Relaxed surfaces of Hf3Nb2Al3 (P63/mcm)

Miller indices refer to the conventional cell with roughly a = 8.1 Å, c = 5.4 Å. A slab's termination, or an adsorbate's site, needn't be the most stable one. Unless it was free, the lattice is the bulk crystal's, which may come from another functional.

A (21-31) slab (30 Al, 30 Hf and 20 Nb atoms), relaxed in r2SCAN:
80
Lattice="9.6757 0 0 2.6405 13.1711 0 0 0 26.1044" pbc="T T F"
Al 7.542 12.098 7.559
Nb 6.551 3.047 7.762
Hf 9.714 2.473 7.996
Nb 4.512 8.208 8.042
Al 10.695 5.197 8.138
Al 7.328 7.815 8.23
Al 5.162 5.466 8.323
Hf 7.465 0.087 8.397
Hf 2.324 0.094 8.472
Al 1.809 8.131 8.459
Hf 9.307 10.039 8.454
Hf 3.011 3.234 8.588
Nb 7.884 4.89 8.687
Hf 2.74 10.868 8.934
Nb 5.904 10.077 9.008
Al 4.924 1.228 9.096
Nb 9.354 6.885 9.84
Al 7.862 2.493 10.019
Hf 2.993 6.132 10.122
Nb 7.49 11.868 10.283
Hf 5.374 3.774 10.646
Al 3.871 8.885 10.585
Al 10.301 11.613 10.623
Hf 9.695 0.534 10.657
Hf 10.361 3.833 10.696
Hf 5.976 7.052 10.672
Al 7.971 9.15 10.75
Al 4.753 11.84 10.831
Nb 10.769 8.889 11.073
Hf 3.087 1.464 11.26
Nb 6.33 0.701 11.477
Al 7.9 5.094 11.456
Al 10.772 6.334 12.216
Nb 2.641 10.69 12.289
Hf 5.921 9.85 12.547
Nb 7.827 2.565 12.715
Al 6.891 12.636 12.915
Al 0.93 2.166 12.983
Hf 2.951 4.367 13.03
Hf 8.324 7.574 13.031
Hf 3.641 7.607 13.073
Hf 9.014 10.814 13.074
Al 11.036 13.015 13.121
Al 5.074 2.545 13.19
Nb 4.138 12.616 13.389
Hf 6.045 5.331 13.557
Nb 9.324 4.491 13.816
Al 10.869 8.847 13.888
Nb 2.995 1.309 14.627
Al 4.066 10.088 14.648
Hf 6.238 0.546 14.844
Nb 10.873 6.292 15.032
Al 7.212 3.341 15.274
Hf 9.306 1.476 15.448
Al 3.995 6.032 15.355
Hf 5.989 8.129 15.432
Hf 11.28 11.349 15.409
Al 1.665 3.568 15.481
Al 8.095 6.296 15.52
Hf 6.591 11.408 15.459
Nb 4.475 3.313 15.821
Hf 8.972 9.049 15.982
Al 4.103 12.688 16.085
Nb 2.611 8.296 16.264
Al 4.401 0.782 17.009
Nb 6.061 5.104 17.097
Hf 9.226 4.313 17.17
Nb 4.081 10.292 17.417
Hf 8.954 11.947 17.516
Hf 7.001 1.916 17.633
Al 10.157 7.05 17.645
Hf 1.86 1.923 17.707
Hf 2.658 5.142 17.651
Al 6.803 9.715 17.782
Al 4.637 7.366 17.874
Al 10.946 9.984 17.966
Nb 7.453 6.973 18.062
Hf 11.927 12.708 18.109
Nb 5.415 12.134 18.343
Al 4.424 3.084 18.546

A (11-22) slab (30 Al, 30 Hf and 20 Nb atoms), relaxed in r2SCAN:
80
Lattice="9.6757 0 0 0 13.9294 0 0 0 25.3017" pbc="T T F"
Al 6.511 0 7.567
Hf 1.586 1.746 7.908
Hf 1.586 12.183 7.908
Al 5.908 4.075 8.074
Al 5.908 9.854 8.074
Nb 7.947 2.277 8.185
Nb 7.947 11.652 8.185
Nb 3.061 4.551 8.292
Nb 3.061 9.379 8.292
Al 0.303 4.181 8.356
Hf 0.484 6.965 8.413
Al 0.303 9.748 8.356
Hf 5.537 6.965 8.501
Hf 4.542 1.663 8.831
Hf 4.542 12.267 8.831
Al 9.274 0 8.872
Al 3 6.965 9.668
Hf 7.833 5.316 9.885
Hf 7.833 8.613 9.885
Al 2.462 2.807 10.318
Al 2.462 11.123 10.318
Hf 2.182 0 10.412
Hf 6.81 0 10.378
Nb 9.35 2.32 10.37
Nb 4.498 4.695 10.394
Nb 4.498 9.234 10.394
Nb 9.35 11.609 10.37
Al 6.594 2.803 10.566
Al 6.594 11.126 10.566
Hf 1.191 5.294 10.963
Hf 1.191 8.636 10.963
Al 6.008 6.965 11.259
Al 9.393 0 11.92
Hf 4.471 1.698 12.108
Hf 4.471 12.232 12.108
Al 8.754 4.158 12.452
Al 8.754 9.771 12.452
Hf 3.478 6.965 12.604
Nb 1.145 2.296 12.651
Nb 5.983 4.586 12.651
Hf 8.488 6.965 12.697
Nb 5.983 9.343 12.651
Nb 1.145 11.634 12.651
Al 3.211 4.158 12.849
Al 3.211 9.771 12.849
Hf 7.494 1.698 13.193
Hf 7.494 12.232 13.193
Al 2.572 0 13.382
Al 5.957 6.965 14.043
Hf 1.098 5.294 14.339
Hf 1.098 8.636 14.339
Al 5.372 2.803 14.736
Al 5.372 11.126 14.736
Hf 0.107 0 14.89
Hf 5.155 0 14.923
Nb 2.616 2.32 14.932
Nb 7.467 4.695 14.908
Nb 7.467 9.234 14.908
Nb 2.616 11.609 14.932
Al 9.503 2.807 14.984
Al 9.503 11.123 14.984
Hf 4.133 5.316 15.416
Hf 4.133 8.613 15.416
Al 8.966 6.965 15.634
Al 2.691 0 16.43
Hf 7.423 1.663 16.47
Hf 7.423 12.267 16.47
Hf 6.429 6.965 16.801
Al 1.987 4.181 16.946
Hf 1.806 6.965 16.888
Al 1.987 9.748 16.946
Nb 8.905 4.551 17.009
Nb 8.905 9.379 17.009
Nb 4.018 2.277 17.117
Nb 4.018 11.652 17.117
Al 6.057 4.075 17.228
Al 6.057 9.854 17.228
Hf 0.703 1.746 17.394
Hf 0.703 12.183 17.394
Al 5.454 0 17.735

A (10-10) slab (12 Al, 12 Hf and 8 Nb atoms), relaxed in r2SCAN with the first 12 atoms held:
32
Lattice="5.3799 0 0 0 8.0422 0 0 0 27.2443" pbc="T T F"
Al 1.345 2.405 11.666
Al 4.035 5.637 11.666
Nb 0 0 12.143
Nb 2.69 0 12.143
Hf 4.035 3.048 12.78
Hf 1.345 4.994 12.78
Al 4.035 0.789 14.465
Hf 1.345 2.075 14.465
Hf 4.035 5.967 14.465
Al 1.345 7.253 14.465
Hf 4.035 3.048 16.15
Hf 1.345 4.994 16.15
Al 1.345 3.239 7.352
Al 4.035 4.804 7.352
Hf 4.035 1.869 7.64
Hf 1.345 6.173 7.64
Hf 1.345 0.989 9.163
Hf 4.035 7.053 9.163
Nb 0 4.021 9.696
Nb 2.69 4.021 9.696
Al 4.035 1.613 10.325
Al 1.345 6.43 10.325
Nb 0 0 16.852
Nb 2.69 0 16.852
Al 1.345 2.443 17.195
Al 4.035 5.599 17.195
Al 4.035 1.62 18.724
Al 1.345 6.422 18.724
Nb 0 4.021 19.051
Nb 2.69 4.021 19.051
Hf 1.345 1.091 19.531
Hf 4.035 6.951 19.531

A (10-12) slab (30 Al, 30 Hf and 20 Nb atoms), relaxed in r2SCAN:
80
Lattice="8.0422 0 0 0 14.9323 0 0 0 27.0542" pbc="T T F"
Al 6.376 4.242 7.661
Al 5.687 11.708 7.661
Hf 0.886 3.17 8.209
Nb 0.256 6.13 8.192
Hf 3.135 10.636 8.209
Nb 3.765 13.596 8.192
Al 3.134 1.424 8.366
Al 0.887 8.89 8.366
Hf 5.98 1.639 8.702
Hf 6.083 9.105 8.702
Nb 3.873 4.027 8.912
Nb 0.148 11.493 8.912
Hf 2.987 7.205 9.213
Hf 1.035 14.671 9.213
Al 5.661 6.265 9.295
Al 6.403 13.731 9.295
Al 1.618 4.997 10.226
Al 2.403 12.463 10.226
Hf 7.091 3.997 10.513
Nb 8.018 7.206 10.537
Hf 4.973 11.463 10.513
Nb 4.045 14.672 10.537
Hf 1.952 2.365 11.005
Hf 2.069 9.831 11.005
Al 4.79 2.446 11.093
Al 7.274 9.912 11.093
Nb 4.1 5.089 11.387
Nb 7.963 12.555 11.387
Hf 7.058 0.797 11.53
Hf 5.005 8.264 11.53
Al 2.399 7.23 12.014
Al 1.622 14.696 12.014
Al 6.442 6.03 12.612
Al 5.622 13.496 12.612
Hf 0.974 4.971 13.016
Hf 3.047 12.437 13.016
Nb 3.991 0.733 13.105
Nb 0.031 8.199 13.105
Al 3.256 3.392 13.527
Hf 6.101 3.392 13.527
Al 0.766 10.858 13.527
Hf 5.962 10.858 13.527
Nb 3.991 6.051 13.949
Nb 0.031 13.517 13.949
Hf 0.974 1.813 14.039
Hf 3.047 9.279 14.039
Al 6.442 0.754 14.442
Al 5.622 8.22 14.442
Al 1.622 7.02 15.04
Al 2.399 14.487 15.04
Hf 7.058 5.987 15.524
Hf 5.005 13.453 15.524
Nb 4.1 1.695 15.667
Nb 7.963 9.161 15.667
Al 4.79 4.338 15.961
Hf 1.952 4.419 16.05
Al 7.274 11.804 15.961
Hf 2.069 11.885 16.05
Hf 7.091 2.787 16.541
Nb 4.045 7.044 16.518
Hf 4.973 10.253 16.541
Nb 8.018 14.51 16.518
Al 1.618 1.787 16.828
Al 2.403 9.253 16.828
Al 5.661 0.519 17.759
Hf 1.035 7.045 17.841
Al 6.403 7.985 17.759
Hf 2.987 14.511 17.841
Nb 3.873 2.757 18.142
Nb 0.148 10.223 18.142
Hf 5.98 5.145 18.352
Hf 6.083 12.611 18.352
Al 3.134 5.36 18.689
Al 0.887 12.826 18.689
Hf 0.886 3.615 18.845
Hf 3.135 11.081 18.845
Nb 0.256 0.655 18.862
Nb 3.765 8.121 18.862
Al 6.376 2.542 19.394
Al 5.687 10.008 19.394

A (21-30) slab (24 Al, 24 Hf and 16 Nb atoms), relaxed in r2SCAN:
64
Lattice="5.3799 0 0 0 21.2776 0 0 0 24.4967" pbc="T T F"
Al 4.035 17.666 7.403
Al 4.035 0.606 7.454
Hf 4.035 9.387 7.804
Al 1.345 10.7 7.934
Nb 2.835 3.066 7.971
Nb 5.235 3.066 7.971
Hf 4.035 14.994 8.07
Al 4.035 12.16 8.408
Hf 1.345 16.736 8.378
Hf 4.035 6.136 8.469
Nb 2.724 19.705 8.776
Nb 5.345 19.705 8.776
Al 1.345 0.895 8.931
Al 1.345 5.188 9.026
Hf 1.345 8.058 8.961
Hf 1.345 13.432 9.046
Hf 4.035 1.176 10.291
Al 4.035 3.952 10.252
Al 4.035 8.249 10.265
Hf 4.035 17.139 10.277
Nb 2.696 10.67 10.406
Nb 5.374 10.67 10.406
Al 1.345 18.267 10.701
Hf 1.345 2.946 10.932
Hf 4.035 13.65 10.868
Al 4.035 19.787 11.243
Nb 2.691 6.111 11.343
Nb 5.379 6.111 11.343
Hf 1.345 15.573 11.436
Hf 1.345 20.987 11.533
Al 1.345 8.56 11.737
Al 1.345 12.789 11.746
Al 4.035 11.528 12.751
Al 4.035 15.757 12.759
Hf 4.035 3.33 12.964
Hf 4.035 8.744 13.061
Nb 0.001 18.206 13.153
Nb 2.689 18.206 13.153
Al 1.345 4.531 13.253
Hf 4.035 0.093 13.565
Hf 1.345 10.668 13.629
Al 4.035 6.05 13.796
Nb 0.006 13.648 14.09
Nb 2.684 13.648 14.09
Hf 1.345 1.863 14.206
Hf 1.345 7.178 14.22
Al 1.345 16.068 14.232
Al 1.345 20.365 14.244
Hf 4.035 10.885 15.451
Hf 4.035 16.259 15.536
Al 4.035 19.129 15.471
Al 4.035 2.145 15.566
Nb 0.034 4.613 15.721
Nb 2.655 4.613 15.721
Hf 1.345 18.182 16.028
Hf 4.035 7.581 16.119
Al 1.345 12.157 16.089
Hf 1.345 9.324 16.427
Nb 0.145 21.252 16.526
Nb 2.545 21.252 16.526
Al 4.035 13.618 16.563
Hf 1.345 14.931 16.693
Al 1.345 2.433 17.043
Al 1.345 6.651 17.094

A (10-11) slab (18 Al, 18 Hf and 12 Nb atoms), relaxed in r2SCAN:
48
Lattice="8.0422 0 0 4.0211 8.8006 0 0 0 27.8413" pbc="T T F"
Hf 0.893 1.267 7.877
Al 6.217 0.467 8.318
Nb 3.835 6.994 8.357
Al 4.752 4.382 8.647
Hf 1.935 4.095 8.789
Nb 3.815 1.665 8.862
Al 6.446 8.058 9.002
Hf 7.098 2.907 9.744
Hf 9.046 7.055 9.77
Nb 3.983 8.466 10.354
Al 1.614 1.954 10.478
Al 3.253 5.782 10.742
Hf 6.135 5.799 10.746
Al 5.564 0.818 11.034
Nb 4.027 3.133 11.05
Hf 9.03 4.486 11.826
Hf 7.09 8.664 11.804
Nb 7.956 1.247 12.493
Al 6.431 3.604 12.508
Hf 9.979 7.423 12.833
Al 4.806 7.4 12.863
Al 2.389 2.39 13.206
Nb 3.988 4.727 13.2
Hf 5.009 1.558 13.894
Hf 7.055 6.086 13.947
Nb 8.075 2.917 14.641
Al 9.674 5.254 14.635
Hf 2.084 0.22 15.008
Al 7.257 0.243 14.978
Al 5.633 4.04 15.333
Nb 4.107 6.397 15.349
Hf 3.033 3.158 16.015
Hf 8.994 7.78 16.037
Nb 8.036 4.511 16.792
Al 6.499 6.825 16.807
Hf 5.929 1.844 17.095
Al 8.811 1.862 17.099
Al 10.449 5.69 17.363
Nb 4.059 7.978 17.487
Hf 3.017 0.588 18.072
Hf 4.966 4.736 18.097
Al 9.639 8.386 18.839
Nb 8.248 5.978 18.979
Hf 2.086 3.548 19.052
Al 7.311 3.261 19.195
Nb 8.228 0.649 19.484
Al 5.846 7.176 19.523
Hf 3.128 6.376 19.964

A (22-41) slab (36 Al, 36 Hf and 24 Nb atoms), relaxed in r2SCAN with the first 36 atoms held:
96
Lattice="13.4332 0 0 6.2112 11.911 0 0 0 26.0671" pbc="T T F"
Hf 13.423 8.139 11.003
Hf 16.742 8.181 11.034
Hf 14.995 11.063 11.034
Al 10.883 6.599 11.267
Nb 10.773 3.817 11.535
Nb 8.366 7.787 11.535
Al 8.256 5.006 11.803
Hf 4.144 0.542 12.036
Hf 2.397 3.424 12.036
Hf 5.716 3.466 12.066
Al 7.069 1.013 12.375
Al 4.166 5.8 12.375
Nb 12.928 5.124 12.477
Nb 10.52 9.094 12.477
Al 10.168 1.294 12.578
Al 5.849 8.418 12.578
Hf 13.093 1.764 12.917
Hf 7.618 10.793 12.917
Hf 17.732 10.751 12.887
Al 15.192 9.212 13.15
Nb 15.082 6.43 13.418
Nb 12.675 10.4 13.418
Al 12.565 7.619 13.686
Hf 8.453 3.155 13.919
Hf 6.706 6.037 13.919
Hf 10.026 6.079 13.95
Al 11.378 3.625 14.259
Al 8.476 8.412 14.259
Nb 17.237 7.736 14.36
Nb 14.83 11.707 14.36
Al 14.477 3.907 14.461
Al 10.158 11.031 14.461
Hf 2.397 1.453 14.77
Hf 5.716 1.495 14.8
Hf 3.969 4.377 14.8
Al 19.501 11.824 15.033
Al 2.371 1.437 7.507
Nb 13.343 2.717 7.863
Nb 8.579 10.574 7.863
Al 19.518 11.835 8.073
Hf 15.307 7.342 8.456
Hf 13.588 10.178 8.456
Al 9.065 0.648 8.566
Al 4.766 7.738 8.566
Hf 16.704 10.128 8.564
Al 10.813 3.204 8.808
Nb 15.239 3.895 8.775
Al 7.841 8.106 8.808
Nb 10.5 11.711 8.775
Hf 12.53 5.568 9.197
Hf 10.73 8.536 9.197
Hf 9.192 5.573 9.276
Al 6.657 4.036 9.384
Nb 6.508 1.104 9.645
Nb 3.988 5.26 9.645
Al 4 2.425 9.831
Hf 11.581 0.799 10.164
Hf 1.493 0.905 10.218
Hf 6.063 9.9 10.164
Nb 8.649 2.512 10.535
Al 13.263 3.168 10.528
Nb 6.226 6.507 10.535
Al 8.942 10.295 10.528
Al 14.98 5.835 10.747
Al 12.1 10.584 10.747
Nb 10.754 1.077 15.303
Nb 5.927 9.037 15.303
Al 16.786 10.178 15.527
Hf 12.765 5.708 15.766
Hf 10.963 8.68 15.766
Hf 14.272 8.654 15.838
Al 15.635 6.259 16.058
Al 12.779 10.969 16.058
Nb 12.908 2.426 16.283
Nb 8.119 10.323 16.283
Al 8.276 1.736 16.408
Al 5.366 6.535 16.408
Hf 6.565 3.981 16.611
Hf 10.006 4.156 16.61
Hf 8.312 6.95 16.61
Al 4.086 2.477 17.006
Nb 15.058 3.826 17.178
Nb 10.355 11.583 17.178
Al 1.397 0.847 17.442
Hf 18.47 11.199 17.544
Hf 16.94 8.334 17.609
Hf 15.222 11.167 17.609
Nb 6.142 0.869 17.977
Al 10.703 1.686 18.007
Nb 3.61 5.044 17.977
Al 6.444 8.711 18.007
Hf 11.155 6.764 18.187
Al 12.417 4.241 18.302
Al 9.502 9.049 18.302
Hf 14.206 6.6 18.367
Hf 12.421 9.544 18.367

A (31-40) slab (36 Al, 36 Hf and 24 Nb atoms), relaxed in r2SCAN with the first 42 atoms held:
96
Lattice="5.3799 0 0 0 28.9965 0 0 0 28.8123" pbc="T T F"
Al 4.035 0.896 12.07
Al 4.035 12.476 12.051
Nb 0 3.346 12.184
Nb 2.69 3.346 12.184
Hf 4.035 6.458 12.298
Hf 1.345 13.725 12.36
Al 4.035 25.661 12.43
Hf 1.345 8.346 12.765
Hf 4.035 22.881 12.89
Al 1.345 5.566 13.225
Hf 4.035 17.502 13.295
Hf 1.345 24.769 13.357
Nb 0 27.881 13.472
Nb 2.69 27.881 13.472
Al 1.345 1.334 13.586
Al 1.345 18.751 13.604
Al 4.035 8.703 14.001
Al 4.035 20.283 13.983
Nb 0 11.152 14.115
Nb 2.69 11.152 14.115
Hf 4.035 14.264 14.23
Hf 1.345 21.531 14.292
Al 4.035 4.472 14.362
Hf 1.345 16.153 14.697
Hf 4.035 1.691 14.821
Al 1.345 13.372 15.157
Hf 4.035 25.309 15.227
Hf 1.345 3.58 15.289
Nb 0 6.691 15.403
Nb 2.69 6.691 15.403
Al 1.345 9.141 15.517
Al 1.345 26.558 15.536
Al 4.035 16.51 15.933
Al 4.035 28.089 15.915
Nb 0 18.959 16.047
Nb 2.69 18.959 16.047
Hf 1.345 0.342 16.224
Hf 4.035 22.071 16.161
Al 4.035 12.278 16.294
Hf 1.345 23.96 16.629
Hf 4.035 9.498 16.753
Al 1.345 21.179 17.088
Hf 4.035 23.124 7.706
Al 1.345 24.456 7.667
Al 4.035 25.99 8.052
Hf 4.035 20.05 8.549
Hf 1.345 27.206 8.664
Hf 1.345 21.81 8.877
Al 1.345 18.982 9.292
Hf 4.035 1.768 9.545
Al 1.345 3.197 9.685
Al 4.035 4.652 10.052
Nb 2.691 24.616 10.134
Nb 5.378 24.616 10.134
Al 4.035 22.164 10.221
Al 4.035 17.836 10.401
Hf 4.035 27.663 10.364
Hf 1.345 5.969 10.588
Hf 1.345 0.567 10.833
Hf 4.035 15.163 11.248
Al 1.345 26.768 11.33
Hf 4.035 9.57 11.47
Hf 1.345 16.945 11.486
Nb 2.7 20.065 11.481
Nb 5.37 20.065 11.481
Al 1.345 10.913 11.627
Al 1.345 22.559 11.637
Hf 1.345 11.393 17.124
Hf 4.035 4.094 17.2
Nb 2.7 14.542 17.276
Nb 5.37 14.542 17.276
Al 1.345 5.32 17.409
Al 1.345 16.944 17.527
Al 4.035 24.287 17.784
Al 4.035 6.915 17.911
Hf 1.345 8.049 18.049
Nb 2.694 26.736 18.035
Nb 5.376 26.736 18.035
Hf 4.035 0.864 18.143
Al 4.035 20.058 18.284
Hf 4.035 17.264 18.498
Hf 1.345 2.779 18.594
Al 1.345 0.013 18.905
Hf 1.345 19.325 19.008
Nb 2.7 22.308 19.218
Nb 5.37 22.308 19.218
Al 1.345 24.716 19.472
Nb 0.128 5.514 19.821
Nb 2.562 5.514 19.821
Al 4.035 3.127 19.923
Al 4.035 27.832 20.277
Hf 4.035 25.017 20.378
Hf 1.345 27.163 20.902
Nb 0.124 1.016 21.112
Nb 2.566 1.016 21.112
Al 1.345 3.534 21.391
